Relaxed crystal structures

Sb2Se2ICl (Pmn21), relaxed in r2SCAN+rVV10:
{"group": "Pmn2_1", "cell": {"a": 4.043, "b": 8.736, "c": 10.116}, "sites": [["Sb", "2a", 0, 0.871, 0.132], ["Sb", "2a", 0, 0.3525, 0.3548], ["Se", "2a", 0, 0.5901, 0.0395], ["Se", "2a", 0, 0.0735, 0.4492], ["I", "2a", 0, 0.2716, 0.833], ["Cl", "2a", 0, 0.7708, 0.6904]]}

SbSeCl (Pnma), relaxed in r2SCAN+rVV10:
{"group": "Pnma", "cell": {"a": 7.682, "b": 3.957, "c": 10.796}, "sites": [["Sb", "4c", 0.1196, 0.25, 0.1324], ["Se", "4c", 0.3029, 0.25, 0.4617], ["Cl", "4c", 0.0325, 0.25, 0.7145]]}
